Relaxed structures from a DFT study of Sb on N's site at the coherent twin boundary on (111) in BN (F-43m)

They can include metastable forms and reference structures, such as a clean host or a free molecule. Learned potentials proposed many of the starting structures, and made any amorphous part.

A guest at one site (B192N191Sb), relaxed in r2SCAN:
384
Lattice="7.6573 -4.4209 0 0 8.8419 0 0 0 33.382" pbc="T T T"
N 3.828 -2.21 1.537
N 6.381 -2.21 1.537
N 0 0 1.537
N 2.552 0 1.537
N 5.105 0 1.537
N 1.276 2.21 1.537
N 3.828 2.21 1.537
N 6.381 2.21 1.537
N 0 4.421 1.537
N 2.552 4.421 1.537
N 5.105 4.421 1.537
N 1.276 6.631 1.537
B 5.105 -2.947 2.056
B 1.276 -0.737 2.056
B 3.828 -0.737 2.056
B 6.381 -0.737 2.056
B 0 1.474 2.056
B 2.552 1.474 2.056
B 5.105 1.474 2.056
B 1.276 3.684 2.056
B 3.828 3.684 2.056
B 6.381 3.684 2.056
B 0 5.895 2.056
B 2.552 5.895 2.056
N 5.105 -2.947 3.614
N 1.276 -0.737 3.615
N 3.828 -0.737 3.615
N 6.381 -0.737 3.614
N 0 1.474 3.615
N 2.552 1.474 3.615
N 5.105 1.474 3.615
N 1.276 3.684 3.615
N 3.828 3.684 3.615
N 6.381 3.684 3.614
N 0 5.895 3.614
N 2.552 5.895 3.614
B 6.381 -3.684 4.133
B 2.552 -1.474 4.133
B 5.105 -1.474 4.133
B 1.276 0.737 4.133
B 3.828 0.737 4.133
B 6.381 0.737 4.133
B 0 2.947 4.133
B 2.552 2.947 4.133
B 5.105 2.947 4.133
B 1.276 5.158 4.133
B 3.828 5.158 4.133
B 0 7.368 4.133
N 6.381 -3.684 5.691
N 2.552 -1.474 5.692
N 5.105 -1.474 5.691
N 1.276 0.737 5.692
N 3.829 0.737 5.692
N 6.381 0.737 5.691
N 0 2.947 5.692
N 2.552 2.947 5.692
N 5.105 2.947 5.692
N 1.276 5.158 5.691
N 3.828 5.158 5.691
N 0 7.368 5.691
B 3.829 -2.21 6.21
B 6.381 -2.211 6.21
B -0.001 0 6.21
B 2.552 0 6.21
B 5.105 0 6.21
B 1.276 2.211 6.21
B 3.828 2.211 6.21
B 6.381 2.21 6.21
B 0 4.421 6.21
B 2.552 4.421 6.21
B 5.104 4.421 6.21
B 1.276 6.631 6.21
N 3.829 -2.21 7.768
N 6.381 -2.211 7.768
N 2.552 0 7.769
N 5.106 -0.001 7.768
N 1.276 2.211 7.769
N 3.829 2.211 7.769
N 6.381 2.21 7.768
N 0 4.422 7.768
N 2.552 4.422 7.768
N 5.104 4.422 7.768
N 7.656 4.42 7.768
N 1.275 6.632 7.768
B 5.105 -2.947 8.293
B 7.656 -2.948 8.291
B 3.83 -0.737 8.291
B 6.384 -0.738 8.29
B 2.552 1.474 8.292
B 5.106 1.473 8.291
B 1.276 3.686 8.291
B 3.829 3.686 8.291
B 6.378 3.683 8.29
B 0 5.895 8.293
B 2.552 5.898 8.29
B 1.275 8.104 8.291
N 5.105 -2.947 9.868
N 7.654 -2.949 9.861
N 3.832 -0.738 9.861
N 6.387 -0.74 9.861
N 2.552 1.474 9.863
N 5.107 1.472 9.861
N 1.276 3.688 9.861
N 3.828 3.688 9.861
N 6.375 3.681 9.861
N 0 5.895 9.868
N 2.552 5.902 9.861
N 1.273 8.104 9.861
B 3.829 -2.208 10.388
B 6.383 -2.212 10.388
B 2.552 -0.003 10.381
B 5.115 -0.006 10.377
B 1.273 2.212 10.381
B 3.831 2.212 10.381
B 6.379 2.208 10.388
B 0.002 4.421 10.388
B 2.552 4.433 10.377
B 5.102 4.421 10.388
B 7.647 4.415 10.377
B 1.275 6.634 10.388
N 2.552 -0.008 11.934
N 5.125 -0.011 11.925
N 1.269 2.215 11.934
N 3.835 2.215 11.934
N 2.552 4.444 11.925
N 7.637 4.41 11.925
N 3.831 -2.207 11.954
N 6.382 -2.214 11.954
N 6.379 2.207 11.954
N 0.004 4.422 11.954
N 5.101 4.422 11.954
N 1.274 6.635 11.954
B 1.243 0.718 12.427
B 3.861 0.718 12.427
B 2.552 2.985 12.427
B 2.552 -1.473 12.473
B 5.111 -1.477 12.471
B 6.387 0.733 12.471
B 0 2.947 12.473
B 5.104 2.947 12.473
B 7.65 2.944 12.471
B 1.276 5.165 12.471
B 3.828 5.165 12.471
B 6.375 5.154 12.471
N 5.111 -1.479 14.044
N 7.654 -1.472 14.048
N 1.229 0.71 13.951
N 3.875 0.71 13.951
N 6.388 0.735 14.044
N 5.107 2.949 14.048
N 7.651 2.942 14.044
N 2.552 3.002 13.951
N 1.274 5.166 14.044
N 3.83 5.166 14.044
N 6.373 5.155 14.044
N 2.552 7.365 14.048
B 2.552 1.474 14.218
B 5.105 -2.947 14.573
B 7.636 -2.944 14.561
B 3.836 -0.757 14.561
B 6.378 -0.735 14.577
B 5.126 1.477 14.561
B 1.262 3.701 14.561
B 3.842 3.701 14.561
B 6.384 3.686 14.577
B 0 5.895 14.573
B 2.552 5.891 14.577
B 1.268 8.085 14.561
Sb 2.552 1.474 16.149
N 5.105 -2.947 16.152
N 7.555 -2.936 16.159
N 3.87 -0.831 16.159
N 6.371 -0.731 16.152
N 5.207 1.485 16.159
N 6.391 3.69 16.152
N 1.215 3.767 16.159
N 3.889 3.767 16.159
N 0 5.895 16.152
N 2.552 5.883 16.152
N 1.234 8.011 16.159
B 6.331 -2.205 16.678
B 5.118 -0.007 16.687
B 7.627 0.041 16.678
B 6.431 2.216 16.678
B 2.552 4.436 16.687
B 7.644 4.414 16.687
B 5.134 4.462 16.678
B 1.256 6.586 16.678
B 3.849 6.586 16.678
B 2.552 -0.334 16.805
B 0.986 2.378 16.805
B 4.118 2.378 16.805
N 6.364 -2.203 18.266
N 2.552 -0.073 18.339
N 0.001 0.001 18.257
N 5.103 0.001 18.257
N 7.642 0.011 18.266
N 1.213 2.247 18.339
N 3.891 2.247 18.339
N 6.397 2.218 18.266
N 2.552 4.419 18.257
N 5.119 4.432 18.266
N 1.274 6.613 18.266
N 3.83 6.613 18.266
B 6.381 -3.675 18.786
B 5.097 -1.477 18.786
B 7.624 -1.454 18.832
B 1.262 0.729 18.803
B 3.842 0.729 18.803
B 6.38 0.746 18.786
B 2.552 2.963 18.803
B 5.138 2.967 18.832
B 1.269 5.153 18.786
B 3.836 5.153 18.786
B 2.552 7.33 18.832
B 0.008 7.364 18.786
N 6.385 -3.68 20.353
N 5.099 -1.472 20.353
N 7.636 -1.462 20.379
N 1.273 0.735 20.36
N 3.832 0.735 20.36
N 6.377 0.741 20.353
N 2.552 2.951 20.36
N 5.125 2.959 20.379
N 1.274 5.152 20.353
N 3.83 5.152 20.353
N 2.552 7.345 20.379
N 0.005 7.37 20.353
B 5.105 -2.947 20.871
B 7.652 -2.943 20.881
B 3.828 -0.743 20.881
B 6.371 -0.731 20.884
B 2.552 1.474 20.874
B 5.109 1.477 20.881
B 1.27 3.686 20.881
B 3.834 3.686 20.881
B 6.391 3.69 20.884
B 0 5.895 20.871
B 2.552 5.883 20.884
B 1.277 8.099 20.881
N 5.105 -2.947 22.434
N 7.656 -2.946 22.439
N 3.828 -0.738 22.439
N 6.375 -0.733 22.441
N 2.552 1.474 22.435
N 5.105 1.475 22.439
N 1.275 3.685 22.439
N 3.829 3.685 22.439
N 6.387 3.688 22.441
N 0 5.895 22.434
N 2.552 5.888 22.441
N 1.276 8.104 22.439
B 6.379 -2.209 22.956
B 0.002 0.001 22.959
B 2.552 0 22.955
B 5.103 0.001 22.959
B 7.655 0.001 22.956
B 1.276 2.211 22.955
B 3.829 2.211 22.955
B 6.383 2.212 22.956
B 2.552 4.419 22.959
B 5.106 4.422 22.956
B 1.276 6.629 22.956
B 3.828 6.629 22.956
N 3.829 -2.211 24.514
N 6.38 -2.21 24.514
N 0.001 0.001 24.516
N 2.552 0 24.514
N 5.103 0.001 24.516
N 7.657 0.001 24.514
N 1.276 2.211 24.514
N 3.828 2.211 24.514
N 6.382 2.211 24.514
N 2.552 4.42 24.516
N 5.105 4.422 24.514
N 1.276 6.631 24.514
B 6.381 -3.684 25.038
B 2.552 -1.474 25.037
B 5.104 -1.473 25.038
B 1.276 0.737 25.038
B 3.828 0.737 25.038
B 6.381 0.737 25.038
B 0 2.948 25.037
B 2.552 2.947 25.038
B 5.105 2.948 25.037
B 1.276 5.157 25.038
B 3.829 5.157 25.038
B 0 7.368 25.038
N 6.381 -3.684 26.609
N 2.552 -1.474 26.608
N 5.105 -1.474 26.609
N 1.276 0.737 26.609
N 3.828 0.737 26.609
N 6.381 0.737 26.609
N 0 2.947 26.608
N 2.552 2.947 26.609
N 5.105 2.947 26.608
N 1.276 5.158 26.609
N 3.829 5.158 26.609
N 0 7.368 26.609
B 3.828 -2.21 27.13
B 6.381 -2.21 27.13
B 0 0 27.13
B 2.552 0 27.13
B 5.105 0 27.13
B 1.276 2.211 27.13
B 3.828 2.211 27.13
B 6.381 2.211 27.13
B 0 4.421 27.13
B 2.552 4.421 27.13
B 5.105 4.421 27.13
B 1.276 6.631 27.13
N 3.828 -2.21 28.688
N 6.381 -2.21 28.688
N 0 0 28.688
N 2.552 0 28.688
N 5.105 0 28.688
N 1.276 2.211 28.688
N 3.829 2.211 28.688
N 6.381 2.211 28.688
N 0 4.421 28.688
N 2.552 4.421 28.688
N 5.105 4.421 28.688
N 1.276 6.631 28.688
B 5.105 -2.947 29.206
B 1.276 -0.737 29.206
B 3.828 -0.737 29.206
B 6.381 -0.737 29.206
B 0 1.474 29.206
B 2.552 1.474 29.206
B 5.105 1.474 29.206
B 1.276 3.684 29.206
B 3.828 3.684 29.206
B 6.381 3.684 29.206
B 0 5.895 29.206
B 2.552 5.895 29.206
N 5.105 -2.947 30.765
N 1.276 -0.737 30.765
N 3.828 -0.737 30.765
N 6.381 -0.737 30.765
N 0 1.474 30.765
N 2.552 1.474 30.765
N 5.105 1.474 30.765
N 1.276 3.684 30.765
N 3.828 3.684 30.765
N 6.381 3.684 30.765
N 0 5.895 30.765
N 2.552 5.895 30.765
B 6.381 -3.684 31.283
B 2.552 -1.474 31.284
B 5.105 -1.474 31.283
B 1.276 0.737 31.284
B 3.828 0.737 31.284
B 6.381 0.737 31.283
B 0 2.947 31.284
B 2.552 2.947 31.284
B 5.105 2.947 31.284
B 1.276 5.158 31.283
B 3.828 5.158 31.283
B 0 7.368 31.283
N 6.381 -3.684 32.842
N 2.552 -1.474 32.842
N 5.105 -1.474 32.842
N 1.276 0.737 32.842
N 3.828 0.737 32.842
N 6.381 0.737 32.842
N 0 2.947 32.842
N 2.552 2.947 32.842
N 5.105 2.947 32.842
N 1.276 5.158 32.842
N 3.828 5.158 32.842
N 0 7.368 32.842
B 3.828 -2.21 33.361
B 6.381 -2.21 33.361
B 0 0 33.361
B 2.552 0 33.361
B 5.105 0 33.361
B 1.276 2.211 33.361
B 3.828 2.211 33.361
B 6.381 2.211 33.361
B 0 4.421 33.361
B 2.552 4.421 33.361
B 5.105 4.421 33.361
B 1.276 6.631 33.361

A guest at one site (B192N191Sb), relaxed in r2SCAN:
384
Lattice="7.6573 -4.4209 0 0 8.8419 0 0 0 33.382" pbc="T T T"
N 3.839 -2.216 1.546
Sb 0 0 1.543
N 5.105 0 1.546
N 3.819 2.205 1.546
N 0 4.433 1.546
N 2.553 4.421 1.546
N 6.34 -2.116 1.553
N 2.655 -0.011 1.553
N 6.321 2.128 1.553
N 1.318 2.305 1.553
N 5.003 4.41 1.553
N 1.337 6.548 1.553
B 5.092 -2.94 2.081
B 3.879 -0.742 2.072
B 6.361 -0.691 2.072
B 5.075 1.433 2.072
B 2.566 1.481 2.081
B 1.297 3.73 2.072
B 3.779 3.679 2.072
B 0 5.88 2.081
B 2.582 5.854 2.072
B 1.566 -0.904 2.199
B 0 1.808 2.199
B 6.092 3.517 2.199
N 5.107 -2.948 3.651
N 1.339 -0.773 3.733
N 3.845 -0.744 3.66
N 6.38 -0.719 3.66
N 0 1.547 3.733
N 2.551 1.473 3.651
N 5.09 1.463 3.66
N 6.318 3.648 3.733
N 1.278 3.702 3.66
N 3.812 3.677 3.66
N 0 5.897 3.651
N 2.568 5.884 3.66
B 6.368 -3.676 4.197
B 2.586 -1.493 4.226
B 5.113 -1.47 4.18
B 1.29 0.745 4.197
B 3.828 0.728 4.18
B 6.374 0.742 4.18
B 5.072 2.928 4.226
B 0 2.986 4.226
B 2.545 2.951 4.18
B 3.829 5.149 4.18
B 1.284 5.163 4.18
B 0 7.353 4.197
N 5.111 -1.475 5.747
N 3.825 0.733 5.747
N 6.38 0.742 5.747
N 2.547 2.946 5.747
N 1.278 5.163 5.747
N 3.833 5.154 5.747
N 6.378 -3.682 5.754
N 2.573 -1.485 5.773
N 1.28 0.739 5.754
N 5.085 2.936 5.773
N 0 2.971 5.773
N 0 7.365 5.754
B 3.839 -2.216 6.278
B 6.382 -2.204 6.274
B 0 0 6.268
B 2.557 -0.004 6.274
B 5.105 0 6.265
B 1.276 2.217 6.274
B 3.819 2.205 6.278
B 6.376 2.208 6.274
B 0 4.433 6.278
B 2.553 4.421 6.265
B 5.1 4.417 6.274
B 1.282 6.629 6.274
N 3.835 -2.214 7.835
N 6.382 -2.209 7.832
N 0 0 7.828
N 2.554 -0.001 7.832
N 5.105 0 7.828
N 1.276 2.212 7.832
N 3.823 2.207 7.835
N 6.38 2.21 7.832
N 0 4.428 7.835
N 2.553 4.421 7.828
N 5.104 4.42 7.832
N 1.278 6.631 7.832
B 5.107 -2.948 8.357
B 1.277 -0.737 8.353
B 3.831 -0.738 8.354
B 6.382 -0.735 8.354
B 0 1.474 8.353
B 2.551 1.473 8.357
B 5.103 1.473 8.354
B 1.276 3.686 8.354
B 3.827 3.683 8.354
B 6.381 3.684 8.353
B 0 5.897 8.357
B 2.555 5.894 8.354
N 5.106 -2.948 9.927
N 1.276 -0.737 9.925
N 3.829 -0.737 9.925
N 6.381 -0.736 9.925
N 0 1.474 9.925
N 2.552 1.473 9.927
N 5.105 1.474 9.925
N 1.277 3.685 9.925
N 3.828 3.684 9.925
N 6.381 3.684 9.925
N 0 5.896 9.927
N 2.553 5.894 9.925
B 3.829 -2.21 10.447
B 6.382 -2.21 10.447
B 0 0 10.446
B 2.553 0 10.447
B 5.105 0 10.447
B 1.276 2.211 10.447
B 3.828 2.21 10.447
B 6.381 2.211 10.447
B 0 4.422 10.447
B 2.553 4.421 10.447
B 5.105 4.421 10.447
B 1.277 6.632 10.447
N 3.829 -2.21 12.005
N 6.382 -2.21 12.005
N 0 0 12.004
N 2.553 0 12.005
N 5.105 0 12.005
N 1.276 2.211 12.005
N 3.829 2.211 12.005
N 6.381 2.211 12.005
N 0 4.421 12.005
N 2.553 4.421 12.005
N 5.105 4.421 12.005
N 1.277 6.632 12.005
B 6.381 -3.684 12.523
B 2.553 -1.473 12.523
B 5.105 -1.473 12.523
B 1.276 0.737 12.523
B 3.829 0.737 12.523
B 6.381 0.737 12.523
B 0 2.948 12.523
B 2.553 2.948 12.523
B 5.105 2.948 12.523
B 1.277 5.158 12.523
B 3.829 5.158 12.523
B 0 7.369 12.523
N 6.381 -3.684 14.082
N 2.553 -1.473 14.082
N 5.105 -1.473 14.082
N 1.276 0.737 14.082
N 3.829 0.737 14.082
N 6.381 0.737 14.082
N 0 2.948 14.082
N 2.553 2.948 14.082
N 5.105 2.948 14.082
N 1.277 5.158 14.082
N 3.829 5.158 14.082
N 0 7.369 14.082
B 5.105 -2.947 14.6
B 1.277 -0.737 14.6
B 3.829 -0.737 14.6
B 6.381 -0.736 14.6
B 0 1.474 14.6
B 2.553 1.474 14.6
B 5.105 1.474 14.6
B 1.276 3.684 14.6
B 3.829 3.684 14.6
B 6.381 3.684 14.6
B 0 5.895 14.6
B 2.553 5.895 14.6
N 5.105 -2.947 16.159
N 1.276 -0.737 16.159
N 3.829 -0.737 16.159
N 6.381 -0.737 16.159
N 0 1.474 16.159
N 2.553 1.474 16.159
N 5.105 1.474 16.159
N 1.277 3.684 16.159
N 3.829 3.684 16.159
N 6.381 3.684 16.159
N 0 5.895 16.159
N 2.553 5.895 16.159
B 3.829 -2.21 16.677
B 6.381 -2.21 16.677
B 0 0 16.677
B 2.553 0 16.677
B 5.105 0 16.677
B 1.276 2.211 16.677
B 3.829 2.211 16.677
B 6.381 2.211 16.677
B 0 4.421 16.677
B 2.553 4.421 16.677
B 5.105 4.421 16.677
B 1.276 6.632 16.677
N 3.829 -2.21 18.236
N 6.381 -2.21 18.236
N 0 0 18.236
N 2.553 0 18.236
N 5.105 0 18.236
N 1.276 2.211 18.236
N 3.829 2.211 18.236
N 6.381 2.211 18.236
N 0 4.421 18.236
N 2.553 4.421 18.236
N 5.105 4.421 18.236
N 1.276 6.632 18.236
B 6.381 -3.684 18.754
B 2.553 -1.473 18.754
B 5.105 -1.473 18.754
B 1.276 0.737 18.754
B 3.829 0.737 18.754
B 6.381 0.737 18.754
B 0 2.948 18.754
B 2.553 2.948 18.754
B 5.105 2.948 18.754
B 1.276 5.158 18.754
B 3.829 5.158 18.754
B 0 7.369 18.754
N 6.381 -3.684 20.313
N 2.553 -1.473 20.313
N 5.105 -1.473 20.313
N 1.276 0.737 20.313
N 3.829 0.737 20.313
N 6.381 0.737 20.313
N 0 2.948 20.313
N 2.553 2.948 20.313
N 5.105 2.948 20.313
N 1.276 5.158 20.313
N 3.829 5.158 20.313
N 0 7.368 20.313
B 5.105 -2.947 20.832
B 1.276 -0.737 20.832
B 3.829 -0.737 20.832
B 6.381 -0.737 20.832
B 0 1.474 20.832
B 2.553 1.474 20.832
B 5.105 1.474 20.832
B 1.276 3.684 20.832
B 3.829 3.684 20.832
B 6.381 3.684 20.832
B 0 5.895 20.832
B 2.553 5.895 20.832
N 5.105 -2.947 22.39
N 1.276 -0.737 22.39
N 3.829 -0.737 22.39
N 6.381 -0.737 22.39
N 0 1.474 22.39
N 2.553 1.474 22.39
N 5.105 1.474 22.39
N 1.277 3.684 22.39
N 3.829 3.684 22.39
N 6.381 3.684 22.39
N 0 5.895 22.39
N 2.553 5.895 22.39
B 3.829 -2.21 22.908
B 6.381 -2.21 22.908
B 0 0 22.909
B 2.553 0 22.908
B 5.105 0 22.908
B 1.277 2.211 22.908
B 3.829 2.211 22.908
B 6.381 2.211 22.908
B 0 4.421 22.908
B 2.553 4.421 22.908
B 5.105 4.421 22.908
B 1.276 6.631 22.908
N 3.829 -2.21 24.467
N 6.381 -2.21 24.467
N 0 0 24.467
N 2.553 0 24.467
N 5.105 0 24.467
N 1.277 2.211 24.467
N 3.829 2.211 24.467
N 6.382 2.21 24.467
N 0 4.421 24.467
N 2.553 4.421 24.467
N 5.105 4.421 24.467
N 1.276 6.631 24.467
B 6.381 -3.684 24.99
B 2.552 -1.473 24.989
B 5.105 -1.473 24.99
B 1.277 0.737 24.99
B 3.829 0.737 24.99
B 6.381 0.736 24.99
B 0 2.947 24.989
B 2.553 2.948 24.99
B 5.106 2.948 24.989
B 1.277 5.157 24.99
B 3.828 5.158 24.99
B 0 7.368 24.99
N 6.381 -3.684 26.561
N 2.552 -1.473 26.559
N 5.104 -1.473 26.561
N 1.277 0.737 26.561
N 3.83 0.738 26.561
N 6.381 0.736 26.561
N 0 2.946 26.559
N 2.554 2.948 26.561
N 5.106 2.948 26.559
N 1.276 5.156 26.561
N 3.828 5.159 26.561
N 0 7.368 26.561
B 3.826 -2.208 27.081
B 6.38 -2.21 27.082
B 0 0 27.083
B 2.554 0.001 27.082
B 5.105 0 27.084
B 1.278 2.211 27.082
B 3.832 2.212 27.081
B 6.381 2.209 27.082
B 0 4.417 27.081
B 2.553 4.421 27.084
B 5.104 4.422 27.082
B 1.276 6.63 27.082
N 3.823 -2.207 28.638
N 6.378 -2.209 28.639
N 0 0 28.64
N 2.555 0.002 28.639
N 5.105 0 28.646
N 1.279 2.212 28.639
N 3.835 2.214 28.638
N 6.382 2.207 28.639
N 0 4.414 28.638
N 2.553 4.421 28.646
N 5.102 4.423 28.639
N 1.276 6.628 28.639
B 5.095 -2.941 29.151
B 1.28 -0.738 29.156
B 3.827 -0.735 29.163
B 6.38 -0.739 29.163
B 0 1.477 29.156
B 2.563 1.48 29.151
B 5.108 1.474 29.163
B 1.277 3.682 29.163
B 3.831 3.686 29.163
B 6.378 3.682 29.156
B 0 5.883 29.151
B 2.55 5.895 29.163
N 5.085 -2.936 30.701
N 1.283 -0.741 30.709
N 3.827 -0.733 30.73
N 6.379 -0.74 30.73
N 0 1.482 30.709
N 2.573 1.485 30.701
N 5.109 1.473 30.73
N 1.279 3.681 30.73
N 3.831 3.688 30.73
N 6.374 3.68 30.709
N 0 5.872 30.701
N 2.549 5.894 30.73
B 6.349 -3.665 31.203
B 2.552 -1.473 31.248
B 5.099 -1.47 31.247
B 3.835 0.741 31.247
B 6.382 0.73 31.247
B 1.309 0.756 31.203
B 0 2.947 31.248
B 5.106 2.948 31.248
B 2.559 2.951 31.247
B 1.276 5.15 31.247
B 3.823 5.162 31.247
B 0 7.331 31.203
N 6.334 -3.657 32.727
N 1.323 0.764 32.727
N 0 7.314 32.727
N 2.556 -1.475 32.824
N 5.099 -1.468 32.819
N 3.837 0.739 32.819
N 6.38 0.729 32.819
N 5.102 2.946 32.824
N 0 2.951 32.824
N 2.559 2.953 32.819
N 1.278 5.15 32.819
N 3.821 5.16 32.819
B 0 0 32.994
B 6.374 -2.19 33.337
B 2.574 -0.003 33.337
B 5.105 0 33.349
B 1.284 2.231 33.337
B 6.368 2.194 33.337
B 2.553 4.421 33.349
B 5.084 4.417 33.337
B 1.29 6.615 33.337
B 3.832 -2.212 33.353
B 3.826 2.209 33.353
B 0 4.425 33.353
